Relaxed structures from a DFT study of the gas-phase reaction Si(OCH3)3(CH2CH2CH3) + SiF(OH)(OSiH3)2 → Si(OCH3)2(CH2CH2CH3)(OSiF(OSiH3)2) + CH3OH; second reactant: a molecular model of a silanol beside a fluoride, surface modeled: silica

They can include metastable forms and fragments. Learned potentials proposed many of the starting structures.

A free molecule (5 C, 1 F, 19 H, 5 O and 4 Si atoms, singlet), relaxed in ωB97X-D3(BJ):
34
pbc="F F F"
C 0.805 -4.026 1.963
H -0.089 -3.965 2.605
H 1.683 -3.811 2.594
H 0.893 -5.065 1.606
C 0.713 -3.04 0.799
H -0.153 -3.297 0.165
H 1.601 -3.143 0.153
C 0.589 -1.579 1.258
H 1.463 -1.301 1.875
H -0.298 -1.453 1.902
Si 0.464 -0.388 -0.145
O 0.204 1.174 0.331
C 1.106 1.903 1.147
H 2.127 1.881 0.73
H 0.764 2.948 1.193
H 1.13 1.496 2.172
O 1.836 -0.525 -1.014
C 2.051 0.103 -2.269
H 2.312 1.166 -2.135
H 2.886 -0.406 -2.773
H 1.158 0.039 -2.911
O -0.857 -0.658 -1.079
Si -1.951 0.428 -1.583
F -2.903 -0.314 -2.608
O -1.246 1.649 -2.373
Si -0.666 3.14 -1.996
H -1.039 4.06 -3.098
H 0.813 3.104 -1.886
H -1.245 3.632 -0.723
O -2.86 0.975 -0.368
Si -2.814 1.257 1.248
H -4.219 1.327 1.72
H -2.122 0.149 1.952
H -2.136 2.541 1.549

The products' complex (6 C, 1 F, 23 H, 6 O and 4 Si atoms, singlet), relaxed in ωB97X-D3(BJ):
40
pbc="F F F"
C -0.016 -4.013 2.037
H 0.915 -4.133 2.615
H -0.862 -4.093 2.737
H -0.081 -4.858 1.332
C -0.033 -2.679 1.292
H -0.005 -1.848 2.019
H -0.992 -2.569 0.759
C 1.127 -2.532 0.294
H 2.095 -2.688 0.803
H 1.069 -3.314 -0.483
Si 1.175 -0.888 -0.542
O 1.275 0.347 0.565
C 2.323 0.394 1.524
H 2.218 -0.42 2.261
H 3.31 0.312 1.039
H 2.267 1.356 2.056
O -0.701 2.183 -0.021
C -0.625 3.433 0.642
H -1.492 4.032 0.329
H -0.663 3.315 1.741
H 0.294 3.983 0.373
O 2.472 -0.845 -1.53
C 2.716 0.248 -2.403
H 2.799 1.196 -1.844
H 1.906 0.351 -3.144
H 3.663 0.065 -2.932
O -0.167 -0.529 -1.383
H 0.069 1.64 0.234
Si -1.774 -0.359 -1.364
F -2.384 -1.673 -2.02
O -2.356 -0.301 0.133
Si -2.673 0.648 1.433
H -1.463 0.84 2.27
H -3.67 -0.097 2.245
H -3.263 1.952 1.049
O -2.222 0.883 -2.281
Si -1.671 2.338 -2.808
H -0.189 2.379 -2.847
H -2.18 2.499 -4.195
H -2.211 3.446 -1.987

The reactants' complex (6 C, 1 F, 23 H, 6 O and 4 Si atoms, singlet), relaxed in ωB97X-D3(BJ):
40
pbc="F F F"
C 1.956 3.071 -0.369
H 1.129 2.532 -0.858
H 2.816 3.067 -1.06
H 1.64 4.118 -0.238
C 2.327 2.434 0.969
H 3.111 3.039 1.454
H 1.454 2.471 1.643
C 2.814 0.98 0.843
H 3.656 0.912 0.133
H 3.216 0.624 1.807
Si 1.503 -0.234 0.359
O 2.139 -1.726 0.559
C 1.385 -2.898 0.259
H 1.978 -3.775 0.559
H 0.426 -2.909 0.802
H 1.17 -2.966 -0.82
O 0.113 -0.043 1.206
C 0.047 -0.296 2.604
H -1.008 -0.26 2.909
H 0.449 -1.293 2.847
H 0.609 0.468 3.167
O 0.925 -0.064 -1.181
C 1.777 -0.172 -2.314
H 2.488 -1.008 -2.205
H 2.343 0.763 -2.461
H 1.153 -0.351 -3.202
O -1.636 -1.1 -1.282
H -0.755 -0.679 -1.254
Si -2.585 -1.133 0.025
F -2.021 -2.128 1.139
O -4.012 -1.733 -0.442
Si -4.698 -2.106 -1.887
H -3.975 -3.228 -2.536
H -6.101 -2.51 -1.626
H -4.685 -0.926 -2.79
O -2.801 0.305 0.731
Si -2.202 1.83 0.645
H -1.266 1.978 -0.495
H -1.529 2.193 1.916
H -3.349 2.754 0.445
